Relaxed structures: amorphous As24Ga6Te46.2S23.8

A learned potential made each cell by melting and quenching, and set its density. DFT then relaxed only the atoms.

A cell of the glass (As19Ga5S19Te37), relaxed in r2SCAN-D3:
80
Lattice="13.4936 0 0 0 13.4936 0 0 0 13.4936" pbc="T T T"
S 11.077 1.435 0.168
Te 4.508 7.241 0.167
Te 10.831 7.879 0.182
Te 1.661 10.994 0.217
Te 5.484 13.279 0.374
Te 4.492 3.077 0.931
Te 0.963 5.175 0.913
As 12.977 0.455 0.95
Te 6.932 6.498 1.313
As 7.716 12.79 1.682
As 3.473 5.404 1.786
S 11.927 12.115 1.775
Ga 10.15 2.025 2.141
Te 9.885 4.656 2.135
As 0.231 10.964 2.581
S 8.039 1.308 2.654
Te 11.057 8.621 2.823
Te 2.707 8.457 2.933
Te 1.979 12.809 3.148
Te 6.116 11.754 3.599
S 11.687 1.463 3.813
As 5.114 8.841 3.857
Te 13.215 6.378 4.038
S 4.36 1.808 4.203
Te 1.681 4.372 4.27
Te 8.66 8.364 4.267
As 10.444 13.086 4.528
As 6.194 3.001 4.677
Te 5.519 5.686 4.669
As 2.073 9.409 5.314
Te 9.325 4.444 5.435
Te 8.059 10.821 5.381
Te 12.299 11.305 5.356
Ga 10.97 2.474 5.85
S 4.287 9.309 5.883
Te 0.872 13.138 5.858
As 0.526 7.579 6.278
Te 3.006 1.94 6.464
S 10.069 0.504 6.551
S 12.684 3.284 6.986
Te 1.888 5.359 6.954
As 4.182 13.021 6.966
Te 10.7 9.056 7.11
As 5.919 2.818 7.162
Te 4.668 5.898 7.249
Te 6.699 0.283 7.342
Te 8.216 3.861 7.921
Te 9.018 7.028 7.969
S 0.321 9.611 8.595
S 0.038 13.194 8.56
Ga 13.174 1.953 8.683
S 2.019 2.462 8.995
S 3.283 8.622 9.054
S 6.961 10.048 9.066
S 3.76 12.528 9.092
Te 11.823 6.206 9.443
As 11.876 8.951 9.502
Ga 1.958 0.259 9.639
As 9.988 1.217 9.733
Te 10.33 12.014 9.711
As 8.197 8.461 10.104
Ga 5.22 9.039 10.126
As 1.938 9.987 10.212
Te 1.076 6.106 10.271
Te 6.199 1.935 10.402
S 11.828 2.221 10.526
S 6.42 7.153 10.595
As 6.261 11.803 11.763
S 1.865 0.512 11.889
Te 8.453 1.206 11.889
S 9.048 5.146 11.923
Te 1.272 3.924 11.969
Te 5.34 4.169 11.986
S 4.624 10.252 11.968
Te 1.084 8.52 12.281
Te 10.347 11.39 12.345
As 0.133 12.688 12.362
Te 7.916 10.148 12.954
As 10.905 5.212 13.222
As 7.617 4.288 13.476

A cell of the glass (As19Ga5S19Te37), relaxed in r2SCAN-D3:
80
Lattice="13.4936 0 0 0 13.4936 0 0 0 13.4936" pbc="T T T"
Te 12.847 10.785 0.223
Te 8.949 10.585 0.4
Te 11.928 2.907 0.542
S 2.452 0.255 0.848
Te 5.564 10.771 0.876
Te 12.582 6.937 1.016
S 2.801 7.758 1.343
As 3.697 3.405 1.658
Te 8.595 8.08 1.676
S 1.528 3.849 1.828
Te 8.156 2.571 1.911
Ga 3.842 12.369 1.859
Te 7.239 5.159 2.015
Te 11.914 11.254 2.817
Te 1.263 8.678 2.94
Te 4.644 5.387 3.146
Te 10.815 7.385 3.109
As 2.24 11.049 3.43
Te 10.305 0.053 3.576
S 5.316 9.485 3.894
Te 0.401 0.889 4.095
Te 4.391 2.564 4.115
Te 5.019 13.149 4.091
S 8.72 10.344 4.358
Te 8.167 2.157 4.877
Te 0.906 4.566 5.143
As 0.592 11.928 5.096
As 3.998 10.86 5.18
As 8.453 12.371 5.266
As 7.049 9.169 5.389
Te 8.141 4.766 5.728
Te 11.835 3.757 5.754
As 1.891 2.181 5.901
Te 3.228 7.825 6.261
S 11.365 6.72 6.858
Te 12.931 1.423 6.965
S 4.144 4.495 7.013
Te 0.802 8.799 7.082
Te 6.315 11.037 7.094
Te 2.088 12.701 7.106
Te 10.07 12.169 7.362
S 5.299 1.121 7.749
S 8.82 8.566 8.078
As 11.102 8.597 8.213
Te 9.004 1.403 8.272
As 3.737 6.275 8.343
Te 8.686 4.312 8.514
S 5.859 7.045 8.456
Ga 4.271 2.939 8.628
S 0.687 5.521 8.602
As 11.954 5.465 8.655
As 8.351 10.622 8.899
As 6.75 0.437 9.273
S 2.329 2.104 9.332
Te 1.413 10.278 9.288
Ga 6.679 5.457 9.811
Te 12.275 2.257 9.948
Ga 0.998 3.774 9.987
S 11.467 7.35 10.021
S 5.172 3.876 10.545
Te 5.748 9.573 10.452
Te 10.912 10.952 10.491
Te 0.154 0.182 11.15
Ga 6.472 2.05 11.183
Te 0.938 8.261 11.321
S 3.741 12.268 11.309
S 7.703 6.362 11.612
Te 9.72 13.4 11.85
S 1.276 4.745 12.041
As 5.859 11.791 11.952
Te 8.713 2.802 12.219
As 3.403 0.808 12.315
S 4.305 6.859 12.361
As 6.342 7.904 12.451
As 10.835 9.405 12.567
As 3.103 8.762 12.744
Te 11.081 5.302 12.927
S 5.49 1.161 13.053
As 12.024 0.035 13.198
As 1.048 2.944 13.274

A cell of the glass (As19Ga5S19Te37), relaxed in r2SCAN-D3:
80
Lattice="13.4936 0 0 0 13.4936 0 0 0 13.4936" pbc="T T T"
S 8.218 8.668 0.186
Te 10.537 3.308 0.428
Te 4.097 12.939 0.357
Te 3.802 2.409 0.575
S 12.089 7.066 0.574
Te 8.305 12.527 0.614
Te 4.102 9.495 0.73
Te 6.974 5.28 0.916
Te 4.212 5.556 1.334
Te 13.218 2.295 1.651
S 10.921 10.447 1.681
Te 1.508 9.325 1.824
S 1.106 5.816 2.449
As 1.574 11.96 2.487
As 8.156 2.303 2.563
As 12.337 6.113 2.587
Te 7.097 11.184 2.705
Te 2.158 1.551 3.015
S 9.695 0.721 3.15
Te 8.101 6.158 3.216
Te 5.847 1.38 3.47
As 9.991 9.354 3.451
S 13.271 11.918 3.848
Te 12.387 8.317 4.121
Te 3.65 11.925 4.098
Te 13.213 0.823 4.422
Ga 8.527 12.682 4.367
As 8.259 3.884 4.537
Ga 1.752 5.277 4.545
Te 5.052 8.306 4.648
Te 10.826 3.893 4.808
S 3.915 4.628 4.796
S 10.161 11.037 5.064
S 0.283 3.789 5.475
As 6.555 1.801 5.939
As 3.439 9.96 5.886
S 1.828 7.042 5.962
As 3.982 6.38 6.226
S 7.924 0.058 6.35
S 4.538 1.316 6.906
As 1.411 2.59 6.98
Te 8.703 7.651 7.044
Te 5.616 10.863 7.004
Ga 9.972 9.894 7.201
Te 10.769 3.902 7.551
Te 12.236 13.008 7.593
S 12.187 9.566 7.689
Te 2.382 12.918 7.938
As 12.293 7.31 7.965
S 6.402 4.389 8.2
Ga 4.674 2.945 8.478
Te 12.663 2.07 8.557
S 9.039 11.418 8.638
Te 2.415 4.257 8.693
As 5.826 7.88 8.741
Te 3.125 8.363 8.941
As 4.644 12.181 9.031
As 10.137 6.762 9.093
Te 8.25 1.8 9.65
As 10.916 11.88 9.703
Te 1.09 11.283 9.881
As 5.71 5.661 9.979
Te 0.14 6.991 10.274
S 6.437 9.18 10.451
As 3.544 10.398 10.481
S 10.12 8.395 10.633
S 4.665 2.171 10.669
Te 10.215 0.538 11.133
Te 12.186 4.781 11.136
S 7.635 5.726 11.138
Te 1.178 0.361 11.255
Ga 8.056 7.943 11.46
As 6.578 1.744 11.625
Te 6.208 12.426 12.137
Te 3.671 7.215 12.717
Te 0.055 10.079 12.709
Te 1.378 3.095 12.751
As 10.575 5.719 12.989
As 9.69 10.256 13.29
Te 13.053 12.679 13.311

A cell of the glass (As19Ga5S19Te37), relaxed in r2SCAN-D3:
80
Lattice="13.4936 0 0 0 13.4936 0 0 0 13.4936" pbc="T T T"
S 2.404 6.431 0.121
As 4.372 5.447 0.234
Te 0.029 12.535 0.259
Te 12.194 8.64 0.58
S 3.563 9.545 0.638
As 6.91 2.814 0.901
As 9.84 9.757 1.143
As 5.61 8.604 1.168
Te 13.181 1.588 1.536
Te 3.925 11.654 1.724
Te 6.712 0.355 1.794
Te 3.825 3.189 1.826
Te 8.768 7.472 1.944
S 5.1 6.538 2.059
S 7.809 3.758 2.743
Te 11.633 4.294 2.786
Te 11.666 12.713 2.875
As 9.688 2.496 2.988
Te 0.8 10.228 3.293
Te 1.475 6.385 3.644
Te 1.726 1.157 3.654
Te 10.146 10.364 3.698
As 12.585 7.359 4.357
Te 2.897 8.626 4.363
Te 6.956 9.144 4.496
Te 3.702 4.44 5.087
Te 4.255 0.407 5.215
As 11.636 5.211 5.308
S 9.484 5.891 5.286
Te 11.598 0.512 5.536
As 9.654 2.364 5.484
Te 5.549 7.044 5.533
Te 1.312 3.151 5.722
As 0.098 10.965 5.689
Te 7.897 0.345 5.76
Te 5.489 2.654 6.413
S 2.273 11.089 6.358
As 9.838 12.171 6.401
Te 6.097 10.959 6.453
Te 12.808 8.563 6.675
As 2.444 13.226 7.174
Ga 9.175 6.092 7.536
Te 9.223 8.897 7.642
S 0.962 5.271 7.796
Te 6.697 5.501 8.125
As 2.793 6.573 8.058
S 12.615 2.482 8.525
S 4.151 12.746 8.539
As 1.695 8.797 8.625
Te 6.668 9.347 8.641
S 9.293 2.499 8.774
S 11.016 5.699 8.752
As 10.124 12.616 8.874
S 2.821 2.286 9.415
Ga 0.932 3.59 9.431
S 7.967 12.916 9.382
Te 0.57 12.11 9.458
As 10.634 10.202 9.558
As 11.035 3.591 9.705
S 3.583 5.999 10.064
Te 3.655 9.523 10.277
As 2.976 12.112 10.405
Ga 7.777 2.788 10.467
S 7.16 4.958 10.504
S 5.89 1.521 10.71
As 4.232 3.07 10.99
Te 0.632 8.429 11.053
S 9.341 10.062 11.341
S 0.348 4.363 11.424
Ga 8.065 11.934 11.383
Ga 1.789 6.055 11.47
Te 12.089 13.226 11.485
Te 11.543 7.352 11.706
Te 6.031 7.643 12.209
S 6.206 11.196 12.426
Te 9.229 2.632 12.833
Te 8.413 6.356 12.955
Te 2.809 1.927 13.096
Te 9.584 13.385 13.14
As 5.174 13.015 13.297

A cell of the glass (As20Ga4S19Te37), relaxed in r2SCAN-D3:
80
Lattice="13.4972 0 0 0 13.4972 0 0 0 13.4972" pbc="T T T"
S 10.783 1.426 0.114
Te 3.352 1.699 0.46
Te 9.376 8.239 1.071
As 7.054 1.026 1.155
As 7.176 6.752 1.238
As 1.471 11.883 1.385
S 0.275 10.062 1.891
Te 5.659 12.34 1.885
Te 5.35 2.847 2.01
Te 2.997 6.663 2.141
Te 4.491 9.05 2.092
S 0.056 0.136 2.253
Ga 1.806 1.633 2.528
Te 12.126 6.316 2.707
Te 9.593 3.695 2.771
S 1.315 3.839 2.752
S 10.998 11.313 3.219
Te 8.498 1.209 3.329
Te 7.649 5.487 3.509
As 12.894 4.072 3.89
As 1.155 9.294 3.89
Ga 12.539 12.662 4.236
As 5.129 0.602 4.297
S 8.355 9.542 4.313
S 2.88 1.117 4.534
S 3.983 5.042 4.697
Te 12.419 8.139 4.722
As 9.342 11.582 4.695
Te 4.7 8.685 5.423
S 4.721 11.996 5.36
S 11.721 0.858 5.479
Te 0.917 11.36 5.499
Ga 3.241 3.155 5.675
As 0.31 5.153 5.999
As 7.125 9.37 6.221
Te 7.583 3.588 6.423
As 6.659 11.819 6.441
As 4.573 6.253 6.53
S 10.286 11.082 6.741
Te 5.43 1.924 6.809
S 1.3 3.259 6.794
Te 11.432 4.609 7.042
Ga 11.007 13.201 7.258
Te 2.275 7.016 7.612
S 8.978 0.498 8.071
Te 12.711 9.369 8.175
Te 2.585 0.229 8.313
As 9.124 2.683 8.46
Te 10.247 8.114 8.508
Te 5.959 11.766 9.01
S 12.462 12.85 9.046
Te 3.475 10.672 9.146
As 0.266 1.177 9.244
Te 6.915 5.262 9.528
Te 11.282 5.749 9.574
Te 4.058 7.884 9.559
Te 4.2 1.679 10.001
As 3.701 4.385 9.963
Te 1.042 4.382 10.386
S 11.275 2.402 10.547
Te 7.581 2.726 10.59
Te 0.307 8.572 10.605
As 10.04 9.719 10.764
Te 8.78 13.011 10.979
S 7.951 9.014 11.169
As 11.33 0.36 11.616
As 6.038 6.11 11.847
Te 0.828 1.022 11.87
S 4.435 4.459 12.094
Te 11.464 8.055 12.284
Te 0.645 11.723 12.37
As 10.56 3.359 12.502
Te 5.131 11.901 12.651
Te 3.978 9.338 12.78
As 1.039 4.404 12.993
S 12.275 4.752 13.194
S 7.619 5.194 13.18
Te 1.635 7.039 13.237
As 7.637 9.838 13.268
Te 9.352 11.812 13.452

A cell of the glass (As19Ga5S19Te37), relaxed in r2SCAN-D3:
80
Lattice="13.4936 0 0 0 13.4936 0 0 0 13.4936" pbc="T T T"
S 11.687 11.665 0.301
Te 5.41 9.25 0.655
S 9.163 2.837 0.832
Te 0.886 4.878 1.073
Te 5.49 3.677 1.322
Te 7.954 11.595 1.281
Te 6.863 0.864 1.405
Ga 11.347 2.833 1.414
S 11.993 5.041 1.512
As 10.323 12.726 1.721
Te 4.383 13.17 1.843
Te 1.084 0.596 2.007
Te 13.198 8.193 2.643
Te 1.443 10.277 2.989
Te 3.501 3.419 3.098
Te 6.951 6.547 3.145
Te 9.47 5.637 3.205
Te 12.303 1.381 3.359
Te 10.26 8.861 3.399
Te 3.848 8.989 3.487
Te 11.082 11.503 3.925
Te 7.303 9.239 4.059
S 1.616 6.204 4.634
Te 8.581 0.19 4.998
As 13.107 7.141 5.142
As 10.028 2.985 5.263
Te 4.627 4.463 5.492
Te 3.13 0.029 5.58
As 6.731 2.06 5.58
Te 5.459 12.023 5.551
Te 1.035 2.813 6.04
S 11.179 4.85 5.972
S 8.161 3.634 6.36
Te 3.456 8.552 6.379
As 2.276 5.086 6.499
Te 0.139 9.264 6.581
S 11.15 1.787 6.913
As 7.467 9.215 6.891
Te 10.669 9.399 7.03
As 8.544 12.409 7.333
S 7.174 7.058 7.367
As 5.097 10.23 7.421
As 11.046 12.077 7.414
As 12.365 3.598 7.461
As 5.934 1.206 7.796
S 1.034 12.032 8.068
As 2.978 13.093 8.189
Te 5.5 3.697 8.614
As 8.222 0.941 8.706
As 2.266 1.889 9.014
Te 0.863 6.926 9.345
S 10.315 6.228 9.43
Ga 8.201 7.038 9.391
S 0.111 1.696 9.52
S 11.313 12.139 9.641
Ga 13.431 12.928 9.813
Te 8.996 9.579 9.996
As 2.419 9.025 10.149
Te 12.702 9.061 10.206
S 4.566 8.17 10.29
S 9.411 3.279 10.613
Te 6.713 11.002 10.629
Te 2.759 5.164 10.833
As 7.335 0.051 10.897
S 7.029 6.297 11.189
As 10.495 5.114 11.349
Te 3.321 1.083 11.423
Te 5.134 3.231 11.414
S 1.008 12.479 11.754
S 9.285 13.282 11.919
Te 0.761 3.723 12.055
Ga 9.806 1.923 12.349
As 4.15 7.469 12.423
S 2.168 8.618 12.368
As 8.584 5.997 12.753
Te 12.26 8.081 12.763
S 12.103 1.852 12.918
Te 9.532 8.529 13.042
Te 4.028 11.492 13.243
Ga 13.191 13.315 13.392
